Relaxed structures: Pm-3m ThTe(110) on R-3m Bi4Se3(0001)

4 cells of ThTe(110) on 5 of Bi4Se3(0001), with [001] along [10-10]; the film is strained by −1.9% and −3.9% in the plane and +2.5% along its normal. The learned potential PET-MAD placed the film on the substrate, for up to three pairs of terminations. DFT then relaxed up to 6 Å on each side of the interface, with the rest of the substrate held and the rest of the film rigid, and the same atoms of each slab alone.

The interface (20 Bi, 15 Se, 20 Te and 20 Th atoms), relaxed in r2SCAN+rVV10:
75
Lattice="0 7.4042 0 -10.687 -3.7021 0 0 0 40.32" pbc="T T F"
Bi -8.549 -2.468 7.422
Bi -6.412 1.234 7.422
Bi -2.137 1.234 7.422
Bi -4.274 4.936 7.422
Bi 0.001 4.936 7.422
Bi -10.685 -3.702 9.17
Bi -8.548 0 9.17
Bi -4.273 0 9.17
Bi -6.411 3.702 9.17
Bi -2.136 3.702 9.17
Se -10.686 -1.233 11.766
Se -6.411 -1.233 11.766
Se -8.548 2.469 11.766
Se -4.273 2.469 11.766
Se -2.136 6.171 11.766
Bi -8.55 -2.468 13.268
Bi -6.412 1.234 13.268
Bi -2.137 1.234 13.268
Bi -4.275 4.936 13.268
Bi 0 4.936 13.268
Se -8.448 0.103 15.022
Se -4.376 0.094 15.021
Se -6.405 3.739 15.097
Se -2.092 3.541 15.268
Se -0.035 7.245 15.261
Bi -6.408 -1.462 16.779
Bi -2.327 6.597 17.049
Bi -10.474 -0.821 17.066
Bi -9.086 2.033 17.187
Bi -3.711 2.047 17.181
Se -8.358 -2.415 18.464
Se -4.46 5.008 18.466
Se -6.416 1.698 18.84
Se -1.554 2.807 19.185
Se -0.584 6.506 19.187
Th -6.41 4.463 20.558
Th -1.044 0.965 21.47
Th -1.088 4.668 21.472
Th -6.412 0.913 21.591
Te -9.043 -0.901 21.683
Te -3.785 -0.91 21.685
Te -9.009 2.816 21.762
Te -3.808 2.808 21.762
Th -9.052 -2.744 24.362
Th -9.079 0.949 24.377
Th -3.745 0.947 24.378
Te -1.072 2.804 24.359
Th -3.771 4.659 24.363
Te -1.065 6.507 24.363
Te -6.412 -0.866 24.465
Te -6.411 2.766 24.455
Te -9.083 -0.897 27.156
Te -3.74 -0.897 27.156
Th -6.411 0.954 27.156
Th -1.068 0.954 27.156
Te -9.083 2.805 27.156
Te -3.74 2.805 27.156
Th -6.411 4.656 27.156
Th -1.068 4.656 27.156
Te -6.414 -0.892 29.894
Te -6.414 2.81 29.894
Te -1.07 2.81 29.894
Te -1.07 6.512 29.894
Th -9.085 -2.74 29.97
Th -9.085 0.962 29.97
Th -3.742 0.962 29.97
Th -3.742 4.664 29.97
Th -6.416 0.962 32.497
Th -1.073 0.963 32.497
Th -6.416 4.665 32.497
Th -1.073 4.665 32.497
Te -9.085 -0.887 32.856
Te -3.742 -0.887 32.856
Te -9.085 2.815 32.856
Te -3.742 2.815 32.856

The strained slab of Pm-3m ThTe(110) alone (20 Te and 20 Th atoms), relaxed in r2SCAN+rVV10:
40
Lattice="0 7.4042 0 -10.687 -3.7021 0 0 0 25.6" pbc="T T F"
Te -9.084 -0.88 7.136
Te -3.74 -0.88 7.136
Te -9.084 2.822 7.136
Te -3.74 2.822 7.136
Th -6.413 0.971 7.421
Th -1.069 0.971 7.421
Th -6.413 4.673 7.421
Th -1.069 4.673 7.421
Th -9.083 -2.734 9.99
Te -6.411 -0.882 10.034
Th -9.083 0.969 9.99
Th -3.74 0.969 9.99
Te -6.411 2.82 10.034
Te -1.068 2.82 10.034
Th -3.74 4.671 9.99
Te -1.068 6.522 10.034
Te -9.082 -0.884 12.801
Te -3.739 -0.884 12.801
Th -6.41 0.967 12.801
Th -1.067 0.967 12.801
Te -9.082 2.818 12.801
Te -3.739 2.818 12.801
Th -6.41 4.669 12.801
Th -1.067 4.669 12.801
Te -6.413 -0.879 15.539
Te -6.413 2.823 15.539
Te -1.069 2.823 15.539
Te -1.069 6.525 15.539
Th -9.084 -2.727 15.615
Th -9.084 0.975 15.615
Th -3.741 0.975 15.615
Th -3.741 4.677 15.615
Th -6.415 0.975 18.142
Th -1.072 0.975 18.142
Th -6.415 4.678 18.142
Th -1.072 4.678 18.142
Te -9.085 -0.874 18.501
Te -3.741 -0.874 18.501
Te -9.085 2.828 18.501
Te -3.741 2.828 18.501

The interface (20 Bi, 15 Se, 20 Te and 20 Th atoms), relaxed in r2SCAN+rVV10:
75
Lattice="0 7.4042 0 -10.687 -3.7021 0 0 0 38.4" pbc="T T F"
Se -10.685 -3.698 6.525
Se -8.548 0.004 6.525
Se -4.273 0.004 6.525
Se -6.411 3.707 6.525
Se -2.136 3.706 6.525
Bi -10.684 -1.229 7.988
Bi -6.409 -1.229 7.988
Bi -8.547 2.473 7.988
Bi -4.272 2.473 7.988
Bi -2.134 6.175 7.988
Se -8.547 -2.465 9.884
Se -10.685 1.237 9.884
Se -6.41 1.237 9.884
Se -2.135 1.237 9.884
Se -4.272 4.939 9.884
Bi -8.55 0 11.705
Bi -4.275 0 11.705
Bi 0 0 11.705
Bi -6.412 3.702 11.705
Bi -2.137 3.702 11.705
Se -6.402 -1.232 13.216
Se -8.548 2.465 13.249
Se -2.118 6.164 13.215
Se -10.65 -1.241 13.261
Se -4.252 2.46 13.275
Bi -4.259 4.927 15.559
Bi -0.051 4.943 15.716
Bi -8.473 -2.457 15.76
Bi -6.43 1.275 15.762
Bi -2.108 1.277 15.755
Bi -4.274 -0.026 17.386
Bi -10.623 3.717 17.448
Bi -2.248 3.745 17.45
Bi -8.619 0.035 17.452
Bi -6.257 3.737 17.467
Th -4.331 3.784 20.602
Te -7.001 -1.767 20.658
Th -9.649 0.077 20.687
Th -4.325 0.084 20.699
Te -7.004 1.924 20.662
Te -1.649 1.923 20.663
Th -9.691 3.779 20.696
Te -1.654 5.639 20.657
Te -9.668 -1.768 23.402
Th -6.993 0.081 23.37
Th -1.654 0.082 23.373
Te -9.667 1.932 23.4
Te -4.324 1.946 23.384
Th -6.989 3.782 23.357
Th -1.657 3.782 23.356
Te -4.324 5.625 23.39
Te -6.993 -1.77 26.164
Th -9.665 0.081 26.164
Th -4.322 0.081 26.164
Te -6.993 1.932 26.164
Te -1.65 1.932 26.164
Th -9.665 3.783 26.164
Th -4.322 3.783 26.164
Te -1.65 5.634 26.164
Te -9.668 -1.765 28.902
Te -9.668 1.937 28.902
Te -4.324 1.937 28.902
Te -4.324 5.639 28.902
Th -6.996 0.088 28.978
Th -1.652 0.088 28.978
Th -6.996 3.79 28.978
Th -1.652 3.79 28.978
Th -9.67 0.089 31.505
Th -4.327 0.089 31.505
Th -9.67 3.791 31.505
Th -4.327 3.791 31.505
Te -6.996 -1.76 31.865
Te -6.996 1.942 31.865
Te -1.652 1.942 31.865
Te -1.652 5.644 31.865
